Relaxed structures: amorphous Ta11Te89 oxide

A learned potential made each cell by melting and quenching, and DFT then relaxed it at 0 K.

A cell of the glass, with its volume free (O68Ta4Te29), relaxed in r2SCAN+rVV10:
101
Lattice="11.5963 0 0 0 11.5963 0 0 0 11.5963" pbc="T T T"
Te 10.45 3.982 0.182
O 6.292 1.245 0.345
O 4.5 6.905 0.34
O 0.497 4.829 0.387
O 1.99 8.887 0.431
O 8.715 0.286 0.622
O 6.559 4.263 0.841
O 10.051 8.31 0.799
Ta 1.49 1.507 0.98
O 7.269 7.19 1.004
O 5.49 9.444 1.031
O 2.936 0.379 1.113
O 10.98 2.351 1.05
Ta 6.816 11.001 1.271
O 8.442 2.809 1.727
Te 6.53 2.799 2.044
Te 1.063 7.887 2.028
O 3.754 4.861 2.126
O 8.062 9.736 2.061
Te 9.346 1.15 2.248
Te 8.422 7.849 2.249
Te 3.71 10.401 2.264
Te 4.607 6.49 2.376
O 5.26 11.47 2.432
O 0.521 0.561 2.461
O 1.943 2.809 2.485
O 2.901 7.498 2.604
O 7.505 0.704 2.794
O 0.972 9.582 2.787
Te 1.474 4.569 2.911
O 11.253 4.076 3.288
O 6.718 4.301 3.357
O 0.429 7.084 3.768
O 7.086 7.936 3.771
O 4.589 9.261 3.803
O 2.9 11.425 3.774
Te 1.009 11.334 4.063
O 9.487 2.235 4.221
O 9.129 5.249 4.224
O 4.391 6.389 4.489
O 2.06 4.25 4.723
Te 6.571 9.583 4.733
Te 10.196 3.798 4.927
Te 7.231 5.072 4.995
O 1.27 1.535 5.069
Te 3.672 7.974 5.241
Te 2.833 2.558 5.264
Te 10.986 7.83 5.353
O 0.904 8.948 5.614
O 10.494 11.312 5.749
O 5.715 3.933 5.796
O 5.451 8.511 5.9
O 8.227 3.764 5.992
O 7.994 9.153 5.999
O 5.759 11.184 6.265
O 11.577 6.354 6.352
O 2.931 10.173 6.537
Te 9.057 0.495 6.562
O 2.337 3.219 6.974
O 3.669 1.038 7.222
O 3.848 7.251 7.159
O 10.393 8.707 7.18
Te 1.195 10.038 7.341
Te 6.372 3.109 7.392
O 9.857 1.783 7.699
Te 5.721 6.939 7.668
Te 4.6 10.999 7.691
O 8.657 6.81 7.752
Ta 8.621 8.866 7.83
O 8.768 10.826 8.05
O 4.645 3.484 8.116
Te 1.32 6.259 8.107
O 1.443 8.263 8.108
O 7.001 4.697 8.194
O 6.622 8.536 8.274
O 0.986 1.614 8.399
Te 9.503 5.262 8.415
Te 3.034 2.433 8.62
O 11.259 6.038 9.02
O 5.629 0.736 9.064
O 2.112 10.391 9.106
O 2.242 4.284 9.289
O 5.155 6.569 9.408
Te 11.127 1.279 9.471
O 8.969 8.711 9.783
O 2.048 6.825 9.887
O 6.969 2.935 10.003
O 10.798 3.123 10.022
Te 7.143 0.881 10.206
O 8.984 5.281 10.182
Ta 2.099 8.766 10.178
O 0.075 8.957 10.198
O 4.046 8.997 10.228
Te 6.381 4.654 10.542
O 4.56 3.992 10.72
O 6.873 10.646 10.932
O 0.689 0.77 11.011
Te 5.587 8.212 11.044
Te 10.114 9.565 11.001
Te 2.776 4.68 11.098
O 2.345 2.872 11.483

A cell of the glass, with its volume free (O65Ta2Te30), relaxed in r2SCAN+rVV10:
97
Lattice="11.4908 0 0 0 11.4908 0 0 0 11.4908" pbc="T T T"
O 8.854 1.708 0.208
Te 7.089 2.475 0.264
O 7.978 9.297 0.337
O 11.423 0.971 0.418
O 3.965 2.844 0.428
O 7.704 4.241 0.509
Te 6.654 7.952 0.65
O 0.261 9.745 0.606
Te 0.426 7.834 0.742
Te 10.564 2.537 0.966
O 2.944 0.476 1.618
O 2.531 5.485 1.674
O 5.182 5.925 1.823
Te 7.565 10.725 1.823
O 1.146 2.842 1.86
O 7.631 6.875 1.854
O 10.335 7.762 1.896
O 6.694 2.184 2.052
Te 3.432 7.083 2.063
Te 9.454 6.081 2.173
O 1.577 7.994 2.218
O 6.43 9.309 2.346
O 11.482 5.352 2.521
O 9.282 10.387 2.624
O 9.94 2.021 2.683
Te 1.398 4.26 3.092
Te 6.178 4.895 3.054
Te 1.715 0.587 3.173
O 2.325 10.313 3.725
O 7.212 11.411 3.695
O 3.629 7.014 3.943
O 4.581 4.356 3.999
O 9.047 6.98 3.965
Te 5.866 1.245 4.064
O 9.017 4.332 4.097
O 2.868 1.602 4.159
O 11.153 9.488 4.328
O 0.176 3.256 4.452
O 6.366 6.114 4.494
Te 9.306 9.814 4.54
Te 9.836 2.754 4.597
O 6.876 2.286 5.153
Ta 1.363 9.551 5.256
Ta 4.305 5.732 5.407
O 1.287 7.651 5.415
Te 4.988 9.378 5.44
O 5.254 11.383 5.488
Te 8.536 6.175 5.604
O 1.017 11.482 5.644
O 9.545 11.234 5.683
O 2.631 5.432 6.029
O 3.246 9.581 6.111
Te 0.57 6.053 6.15
O 10.226 6.92 6.22
O 4.817 7.422 6.316
O 7.728 7.813 6.316
Te 3.321 0.89 6.644
O 3.945 2.646 6.645
O 9.985 3.843 6.604
O 5.28 4.866 6.853
O 5.821 9.465 7.195
O 0.769 9.619 7.23
Te 0.261 11.426 7.553
O 0.754 6.714 7.895
Te 6.284 7.637 7.877
Te 7.96 0.445 7.96
O 1.857 0.972 7.983
Te 5.355 3.369 8.04
O 0.833 4.119 7.995
O 4.627 0.597 8.15
Te 10.649 2.934 8.105
O 8.709 2.133 8.325
Te 9.464 8.448 8.423
O 9.337 10.906 8.731
O 9.244 6.594 8.799
O 7.608 8.83 8.835
Te 2.908 8.29 9.147
O 3.779 3.126 9.19
O 2.848 5.769 9.175
O 4.809 7.98 9.296
O 3.212 10.197 9.388
O 6.868 0.542 9.511
O 5.665 4.648 9.482
Te 0.942 5.324 9.48
Te 5.085 10.836 9.505
O 10.33 3.957 9.642
O 0.416 11.022 9.619
O 10.308 8.776 10.116
Te 8.453 5.393 10.255
O 1.845 3.985 10.642
Te 3.784 4.548 10.552
O 7.221 6.806 10.653
O 2.469 8.007 10.927
Te 10.538 10.668 10.857
O 4.584 0.431 11.013
Te 2.923 1.38 11.426
O 9.758 5.945 11.481

A cell of the glass, with its volume free (O68Ta4Te29), relaxed in r2SCAN+rVV10:
101
Lattice="11.5926 0 0 0 11.5926 0 0 0 11.5926" pbc="T T T"
O 0.169 9.316 0.064
Te 3.916 2.32 0.205
Te 7.936 10.285 0.35
Te 8.232 5.139 0.422
O 6.28 9.197 0.576
Te 4.747 10.368 0.766
Te 10.522 1.808 0.935
O 3.952 4.282 0.905
O 10.738 4.32 0.914
O 5.832 0.239 0.96
O 7.682 2.682 1.245
O 2.471 1.763 1.28
Te 1.115 10.206 1.391
O 11.18 0.071 1.502
O 7.517 6.869 1.497
O 2.421 8.535 1.477
O 10.482 7.521 1.659
O 1.971 5.949 2.435
O 4.514 6.781 2.364
O 6.228 4.394 2.661
O 4.431 10.105 2.724
O 4.394 2.467 2.804
Te 4.334 4.536 2.787
O 8.542 0.827 2.93
O 9.439 9.847 2.926
Te 7.223 2.515 3.035
Te 2.881 7.528 3.003
O 0.455 9.508 3.021
O 1.284 2.968 3.341
Te 7.052 6.998 3.309
O 6.832 8.872 3.304
Te 2.692 1.727 3.421
Ta 10.501 8.177 3.414
Te 0.48 5.065 3.634
O 8.68 3.553 3.692
O 8.89 7.226 3.899
Te 9.781 11.415 3.905
O 0.165 6.945 4.158
Te 5.521 10.09 4.347
O 4.948 5.564 4.947
O 1.847 5.104 4.985
O 3.397 2.791 5.064
O 4.717 8.618 5.072
O 10.866 4.525 5.177
O 4.059 11.37 5.17
O 10.403 9.007 5.327
O 8.567 10.952 5.285
O 1.439 0.679 5.487
Te 9.463 3.337 5.614
O 7.477 1.895 5.923
O 8.195 4.762 5.956
Te 2.453 10.855 6.045
Te 8.694 9.138 6.142
Te 2.107 3.557 6.229
Te 4.824 6.311 6.586
O 6.746 6.925 6.667
O 9.316 7.173 7.092
O 3.089 4.838 7.255
Te 6.444 1.429 7.367
O 6.439 11.119 7.415
O 10.054 3.86 7.548
Te 8.069 5.85 7.548
O 5.606 4.789 7.586
O 0.292 9.838 7.633
O 10.489 0.814 7.663
Te 0.241 7.91 7.731
O 3.381 2.449 7.844
O 9.195 9.839 7.782
O 2.935 11.513 7.789
O 4.462 8.969 7.952
O 2.055 7.85 8.245
O 0.912 2.556 8.462
O 7.882 1.682 8.69
Ta 4.295 3.937 8.815
Te 6.279 9.527 8.816
Te 10.672 10.96 8.782
Te 10.7 2.805 9.001
Ta 2.281 1.257 9.102
Te 3.143 9.263 9.309
O 10.987 8.023 9.388
O 0.834 0.076 9.45
O 5.64 2.961 9.589
O 11.358 4.532 9.728
O 6.218 7.593 9.691
O 4.197 5.551 9.849
O 4.958 10.297 9.966
O 7.475 10.73 10.17
O 2.942 3.093 10.252
O 8.517 3.61 10.494
O 3.284 0.672 10.583
Te 7.514 2.016 10.611
O 3.606 8.001 10.589
O 9.274 6.308 10.934
O 6.652 5.291 10.987
Te 5.187 6.702 11.012
O 9.269 1.046 11.188
O 0.194 2.21 11.216
O 0.478 6.477 11.347
Ta 10.598 7.684 11.31
O 9.017 8.905 11.336
Te 0.652 4.565 11.439
